Relaxed structures: RaAg2SnS4

Films of RaAg2SnS4 with (010) faces were cut to different thicknesses. Each has the bulk's composition, and bare surfaces. Indices refer to the conventional cell of the ordered crystal (I222). The in-plane lattice was held at the bulk's, and all atoms relaxed.

The (010) surface of RaAg2SnS4 (I222), 3.6 Å film, relaxed in HSE06:
8
Lattice="8.4242 0 0 0 6.8281 0 0 0 15.7623" pbc="T T F"
S 1.548 1.388 6.632
S 6.876 5.44 6.632
Sn 0 0 7.881
Ra 4.212 0 7.881
Ag 1.48 3.414 7.881
Ag 6.944 3.414 7.881
S 6.876 1.388 9.131
S 1.548 5.44 9.131

The (010) surface of RaAg2SnS4 (I222), 3.6 Å film, relaxed in PBEsol:
8
Lattice="8.2808 0 0 0 6.7321 0 0 0 15.7623" pbc="T T F"
S 1.535 1.398 6.611
S 6.746 5.334 6.611
Sn 0 0 7.881
Ra 4.14 0 7.881
Ag 1.433 3.366 7.881
Ag 6.847 3.366 7.881
S 6.746 1.398 9.151
S 1.535 5.334 9.151

The (010) surface of RaAg2SnS4 (I222), 3.6 Å film, relaxed in r2SCAN:
8
Lattice="8.3974 0 0 0 6.8297 0 0 0 15.7623" pbc="T T F"
S 1.533 1.404 6.618
S 6.865 5.426 6.618
Sn 0 0 7.881
Ra 4.199 0 7.881
Ag 1.441 3.415 7.881
Ag 6.957 3.415 7.881
S 6.865 1.404 9.144
S 1.533 5.426 9.144

The (010) surface of RaAg2SnS4 (I222), 7.2 Å film, relaxed in HSE06:
16
Lattice="8.4242 0 0 0 6.8281 0 0 0 19.3785" pbc="T T F"
S 1.655 1.249 6.36
S 6.769 5.579 6.36
Sn 0 0 7.553
Ag 1.488 3.288 7.606
Ag 6.936 3.54 7.606
Ra 4.212 0 8.076
S 7.077 1.522 8.912
S 1.347 5.306 8.912
S 2.865 1.892 10.467
S 5.559 4.936 10.467
Ra 0 3.414 11.303
Ag 5.7 0.126 11.773
Sn 4.212 3.414 11.825
Ag 2.724 6.702 11.773
S 5.867 2.165 13.018
S 2.557 4.663 13.018

The (010) surface of RaAg2SnS4 (I222), 7.2 Å film, relaxed in PBEsol:
16
Lattice="8.2808 0 0 0 6.7321 0 0 0 19.3785" pbc="T T F"
S 1.587 1.309 6.429
S 6.694 5.423 6.429
Sn 0 0 7.66
Ag 1.445 3.209 7.838
Ag 6.836 3.523 7.838
Ra 4.14 0 8.011
S 6.896 1.481 9.052
S 1.385 5.251 9.052
S 2.756 1.885 10.327
S 5.525 4.847 10.327
Ra 0 3.366 11.367
Ag 5.585 0.157 11.541
Ag 2.695 6.575 11.541
Sn 4.14 3.366 11.718
S 5.727 2.057 12.949
S 2.553 4.675 12.949

The (010) surface of RaAg2SnS4 (I222), 7.2 Å film, relaxed in r2SCAN:
16
Lattice="8.3974 0 0 0 6.8297 0 0 0 19.3785" pbc="T T F"
S 1.599 1.299 6.393
S 6.798 5.531 6.393
Sn 0 0 7.618
Ag 1.453 3.283 7.731
Ag 6.944 3.547 7.731
Ra 4.199 0 8.011
S 7.027 1.499 8.997
S 1.371 5.33 8.997
S 2.828 1.916 10.382
S 5.569 4.914 10.382
Ra 0 3.415 11.367
Ag 5.652 0.132 11.647
Ag 2.746 6.698 11.647
Sn 4.199 3.415 11.76
S 5.798 2.116 12.985
S 2.599 4.713 12.985

The (010) surface of RaAg2SnS4 (I222), 10.8 Å film, relaxed in HSE06:
24
Lattice="8.4242 0 0 0 6.8281 0 0 0 22.9948" pbc="T T F"
S 1.598 1.279 6.341
S 6.826 5.549 6.341
Sn 0 0 7.577
Ag 1.485 3.28 7.68
Ag 6.939 3.548 7.68
Ra 4.212 0 7.898
S 7.063 1.488 8.957
S 1.361 5.34 8.957
S 2.788 2.014 10.162
S 5.636 4.814 10.162
Ag 2.65 0 11.497
Ag 5.774 0 11.497
Ra 0 3.414 11.497
Sn 4.212 3.414 11.497
S 5.636 2.014 12.833
S 2.788 4.814 12.833
S 1.361 1.488 14.038
S 7.063 5.34 14.038
Ra 4.212 0 15.097
Ag 6.939 3.28 15.315
Ag 1.485 3.548 15.315
Sn 0 0 15.417
S 6.826 1.279 16.653
S 1.598 5.549 16.653

The (010) surface of RaAg2SnS4 (I222), 10.8 Å film, relaxed in PBEsol:
24
Lattice="8.2808 0 0 0 6.7321 0 0 0 22.9948" pbc="T T F"
S 1.55 1.331 6.431
S 6.731 5.401 6.431
Sn 0 0 7.684
Ra 4.14 0 7.938
Ag 1.438 3.209 7.89
Ag 6.842 3.523 7.89
S 6.889 1.456 9.094
S 1.392 5.276 9.094
S 2.71 1.967 10.141
S 5.571 4.765 10.141
Ag 2.632 0 11.497
Ag 5.649 0 11.497
Ra 0 3.366 11.497
Sn 4.14 3.366 11.497
S 5.571 1.967 12.854
S 2.71 4.765 12.854
S 1.392 1.456 13.901
S 6.889 5.276 13.901
Ra 4.14 0 15.056
Ag 6.842 3.209 15.104
Ag 1.438 3.523 15.104
Sn 0 0 15.311
S 6.731 1.331 16.563
S 1.55 5.401 16.563

The (010) surface of RaAg2SnS4 (I222), 10.8 Å film, relaxed in r2SCAN:
24
Lattice="8.3974 0 0 0 6.8297 0 0 0 22.9948" pbc="T T F"
S 1.557 1.321 6.369
S 6.841 5.509 6.369
Sn 0 0 7.623
Ag 1.447 3.284 7.766
Ag 6.95 3.545 7.766
Ra 4.199 0 7.884
S 7.017 1.472 9.019
S 1.38 5.358 9.019
S 2.78 2.01 10.146
S 5.618 4.819 10.146
Ag 2.677 0 11.497
Ag 5.72 0 11.497
Ra 0 3.415 11.497
Sn 4.199 3.415 11.497
S 5.618 2.01 12.848
S 2.78 4.819 12.848
S 1.38 1.472 13.976
S 7.017 5.358 13.976
Ra 4.199 0 15.11
Ag 6.95 3.284 15.229
Ag 1.447 3.545 15.229
Sn 0 0 15.372
S 6.841 1.321 16.626
S 1.557 5.509 16.626

The (010) surface of RaAg2SnS4 (I222), 14.5 Å film, relaxed in HSE06:
32
Lattice="8.4242 0 0 0 6.8281 0 0 0 26.611" pbc="T T F"
S 1.613 1.267 6.26
S 6.811 5.561 6.26
Sn 0 0 7.489
Ag 1.49 3.284 7.571
Ag 6.934 3.544 7.571
Ra 4.212 0 7.862
S 7.069 1.499 8.864
S 1.355 5.329 8.864
S 2.812 2.011 10.105
S 5.613 4.817 10.105
Ra 0 3.414 11.336
Ag 2.657 0.04 11.529
Sn 4.212 3.414 11.459
Ag 5.768 6.788 11.529
S 5.633 2.025 12.811
S 2.791 4.803 12.811
S 1.421 1.389 13.8
S 7.003 5.439 13.8
Ag 6.869 3.374 15.082
Ag 1.555 3.454 15.082
Sn 0 0 15.152
Ra 4.212 0 15.275
S 7.024 1.403 16.506
S 1.401 5.425 16.506
S 2.857 1.915 17.747
S 5.567 4.913 17.747
Ra 0 3.414 18.749
Ag 5.702 0.13 19.04
Ag 2.722 6.698 19.04
Sn 4.212 3.414 19.122
S 5.826 2.147 20.351
S 2.599 4.682 20.351

The (010) surface of RaAg2SnS4 (I222), 14.5 Å film, relaxed in PBEsol:
32
Lattice="8.2808 0 0 0 6.7321 0 0 0 26.611" pbc="T T F"
S 1.544 1.334 6.437
S 6.737 5.398 6.437
Sn 0 0 7.692
Ra 4.14 0 7.936
Ag 1.442 3.21 7.9
Ag 6.839 3.522 7.9
S 6.883 1.452 9.1
S 1.398 5.28 9.1
S 2.735 1.963 10.135
S 5.546 4.769 10.135
Ag 5.641 0.02 11.489
Ra 0 3.366 11.468
Sn 4.14 3.366 11.512
Ag 2.639 6.712 11.489
S 5.575 1.985 12.876
S 2.706 4.747 12.876
S 1.434 1.381 13.735
S 6.846 5.351 13.735
Sn 0 0 15.099
Ra 4.14 0 15.143
Ag 1.501 3.346 15.122
Ag 6.78 3.386 15.122
S 6.875 1.403 16.476
S 1.406 5.329 16.476
S 2.742 1.914 17.511
S 5.539 4.818 17.511
Ag 5.582 0.156 18.711
Ra 0 3.366 18.675
Ag 2.699 6.576 18.711
Sn 4.14 3.366 18.919
S 5.684 2.032 20.174
S 2.597 4.7 20.174

The (010) surface of RaAg2SnS4 (I222), 14.5 Å film, relaxed in r2SCAN:
32
Lattice="8.3974 0 0 0 6.8297 0 0 0 26.611" pbc="T T F"
S 1.559 1.32 6.322
S 6.839 5.51 6.322
Sn 0 0 7.574
Ag 1.45 3.288 7.709
Ag 6.948 3.542 7.709
Ra 4.199 0 7.848
S 7.014 1.472 8.968
S 1.383 5.357 8.968
S 2.801 2.007 10.104
S 5.597 4.823 10.104
Ra 0 3.415 11.402
Ag 2.69 0.003 11.482
Sn 4.199 3.415 11.473
Ag 5.707 6.827 11.482
S 5.621 2.023 12.835
S 2.777 4.807 12.835
S 1.422 1.392 13.776
S 6.975 5.438 13.776
Sn 0 0 15.138
Ag 1.509 3.417 15.129
Ag 6.889 3.412 15.129
Ra 4.199 0 15.209
S 7 1.408 16.507
S 1.398 5.422 16.507
S 2.816 1.942 17.643
S 5.582 4.887 17.643
Ra 0 3.415 18.763
Ag 5.648 0.127 18.902
Ag 2.749 6.703 18.902
Sn 4.199 3.415 19.037
S 5.757 2.095 20.289
S 2.64 4.735 20.289
